Relaxed structures from a DFT study of a free-standing (100) film of 6 cation layers cut from monoclinic (P21/c) ZrO2; with 2 NH3 taken up on each face per 28 Å² cell

They can include metastable forms, forms that only their symmetry keeps from distorting, and reference structures, such as a clean host or a free molecule. Many lattices were held, and may come from another functional. Learned potentials proposed many of the starting structures, and made any amorphous part.

A film (12 H, 4 N, 24 O and 12 Zr atoms), relaxed in r2SCAN+rVV10:
52
Lattice="5.2336 0 0 0 5.2913 0 0 0 32" pbc="T T F"
H 3.003 0.537 7.009
H 4.843 3.183 7.009
N 3.284 1.055 7.831
H 2.806 1.957 7.822
N 4.563 3.701 7.831
H 5.039 4.603 7.822
H 4.303 1.164 7.893
H 3.543 3.809 7.893
O 0.758 1.16 8.834
O 1.856 3.805 8.834
Zr 2.282 0.278 9.838
Zr 0.331 2.924 9.838
O 3.846 1.581 10.647
O 4.001 4.226 10.647
O 1.347 1.685 11.265
O 1.267 4.331 11.265
Zr 4.983 0.34 12.069
Zr 2.864 2.986 12.069
O 4.412 2.141 13.096
O 3.436 4.787 13.097
O 0.811 0.279 13.85
O 1.803 2.925 13.849
Zr 0.229 2.091 14.875
Zr 2.385 4.736 14.875
O 3.878 0.738 15.736
O 3.969 3.384 15.736
O 1.353 0.861 16.27
O 1.261 3.507 16.27
Zr 2.845 2.154 17.131
Zr 5.002 4.8 17.132
O 4.42 1.323 18.156
O 3.428 3.968 18.156
O 1.794 2.108 18.91
O 0.82 4.754 18.91
Zr 0.248 1.265 19.938
Zr 2.367 3.91 19.938
O 3.964 2.565 20.74
O 3.884 5.211 20.741
O 1.384 0.025 21.361
O 1.23 2.671 21.361
Zr 2.949 1.329 22.168
Zr 4.899 3.974 22.168
O 4.468 0.445 23.174
O 3.38 3.092 23.173
H 0.914 0.475 24.103
H 1.699 3.121 24.105
N 1.933 0.589 24.179
H 0.199 2.337 24.217
N 0.68 3.234 24.18
H 2.414 4.983 24.216
H 2.2 1.129 24.991
H 0.412 3.775 24.991

A film (12 H, 4 N, 24 O and 12 Zr atoms), relaxed in r2SCAN+rVV10:
52
Lattice="5.2336 0 0 0 5.2913 0 0 0 31.5" pbc="T T F"
H 4.647 3.855 6.988
H 2.909 0.043 7.076
H 4.192 2.248 7.173
H 1.182 1.448 7.488
N 4.234 3.167 7.605
O 3.382 0.552 7.74
H 3.255 3.426 7.811
H 5.156 0.655 8.147
N 0.779 1.165 8.375
O 1.732 3.808 8.574
Zr 2.406 0.245 9.556
Zr 0.275 2.973 9.57
O 3.904 1.559 10.4
O 3.981 4.222 10.405
O 1.366 1.673 10.911
O 1.277 4.338 11.021
Zr 5.022 0.341 11.822
Zr 2.853 2.97 11.806
O 4.425 2.143 12.84
O 3.464 4.775 12.844
O 0.842 0.293 13.597
O 1.813 2.925 13.586
Zr 0.239 2.097 14.62
Zr 2.417 4.739 14.615
O 3.9 0.741 15.488
O 3.986 3.386 15.484
O 1.371 0.867 16.015
O 1.282 3.512 16.011
Zr 2.855 2.157 16.879
Zr 5.032 4.805 16.884
O 4.429 1.332 17.912
O 3.457 3.963 17.903
O 1.805 2.116 18.659
O 0.842 4.775 18.657
Zr 0.232 1.294 19.693
Zr 2.401 3.921 19.676
O 3.887 5.217 20.478
O 3.979 2.59 20.587
O 1.358 0.044 21.094
O 1.281 2.707 21.099
Zr 2.885 1.294 21.929
Zr 5.016 4.023 21.942
O 4.345 0.461 22.923
N 3.385 3.106 23.121
H 2.528 3.614 23.347
H 0.633 0.841 23.687
O 0.754 3.714 23.76
N 1.612 1.099 23.894
H 3.788 2.826 24.009
H 1.569 2.019 24.326
H 0.283 4.226 24.423
H 2.025 0.413 24.512

A film (12 H, 4 N, 24 O and 12 Zr atoms), relaxed in r2SCAN+rVV10:
52
Lattice="5.2336 0 0 0 5.2913 0 0 0 31.6" pbc="T T F"
H 4.638 3.861 7.016
H 2.895 0.046 7.102
H 4.184 2.254 7.198
H 1.165 1.444 7.517
N 4.225 3.172 7.633
O 3.365 0.558 7.766
H 3.247 3.429 7.838
H 5.138 0.657 8.179
N 0.762 1.163 8.405
O 1.724 3.807 8.604
Zr 2.394 0.246 9.583
Zr 0.264 2.975 9.598
O 3.893 1.561 10.428
O 3.97 4.225 10.432
O 1.357 1.676 10.939
O 1.266 4.341 11.049
Zr 2.844 2.973 11.832
Zr 5.012 0.345 11.85
O 4.421 2.152 12.865
O 3.452 4.782 12.869
O 0.831 0.298 13.626
O 1.808 2.929 13.613
Zr 0.232 2.105 14.646
Zr 2.408 4.747 14.641
O 3.891 0.751 15.503
O 3.979 3.396 15.511
O 1.366 0.875 16.044
O 1.273 3.52 16.033
Zr 2.849 2.167 16.907
Zr 5.022 4.814 16.897
O 4.433 1.341 17.92
O 3.43 4.004 17.919
O 1.81 2.131 18.686
O 0.816 4.76 18.684
Zr 0.246 1.283 19.703
Zr 2.406 3.952 19.703
O 4.001 2.611 20.483
O 3.886 5.26 20.571
O 1.393 0.055 21.101
O 1.277 2.688 21.134
Zr 4.964 3.975 21.899
Zr 2.876 1.411 21.983
O 4.602 0.581 22.909
O 3.436 3.201 22.892
H 0.2 0.856 23.402
H 1.824 3.543 23.803
N 1.878 0.998 23.905
N 0.805 3.615 23.94
H 2.281 0.11 24.192
H 0.476 2.736 24.325
H 2.263 1.649 24.584
H 0.584 4.372 24.576

A film (12 H, 4 N, 24 O and 12 Zr atoms), relaxed in r2SCAN+rVV10:
52
Lattice="5.2336 0 0 0 5.2913 0 0 0 31.6" pbc="T T F"
H 4.867 2.648 6.984
H 3.189 5.213 6.994
H 3.076 1.557 7.247
H 4.888 4.185 7.386
N 3.409 0.678 7.63
N 4.483 3.295 7.668
H 4.428 0.752 7.765
H 2.809 3.435 8.168
O 0.809 1.088 8.679
O 1.974 3.709 8.66
Zr 0.251 2.877 9.588
Zr 2.337 0.313 9.672
O 3.884 1.599 10.437
O 4 4.233 10.469
O 1.261 4.317 11
O 1.375 1.673 11.087
Zr 5.013 0.332 11.867
Zr 2.855 2.999 11.868
O 4.417 2.147 12.887
O 3.428 4.806 12.89
O 1.805 2.933 13.649
O 0.806 0.272 13.651
Zr 0.223 2.099 14.666
Zr 2.394 4.744 14.675
O 3.88 0.747 15.534
O 3.97 3.391 15.536
O 1.355 0.868 16.066
O 1.262 3.512 16.067
Zr 2.84 2.161 16.936
Zr 5.011 4.807 16.927
O 3.422 3.992 17.949
O 4.423 1.331 17.951
O 1.8 2.12 18.714
O 0.809 4.751 18.712
Zr 0.238 1.271 19.734
Zr 2.396 3.94 19.734
O 3.992 2.599 20.514
O 3.877 5.247 20.6
O 1.384 0.041 21.131
O 1.267 2.675 21.163
Zr 4.955 3.963 21.928
Zr 2.868 1.399 22.013
O 4.592 0.568 22.939
O 3.426 3.188 22.922
H 0.192 0.842 23.431
H 1.813 3.528 23.834
N 1.866 0.984 23.933
N 0.794 3.601 23.969
H 2.271 0.095 24.217
H 0.462 2.723 24.354
H 2.249 1.633 24.616
H 0.573 4.358 24.605
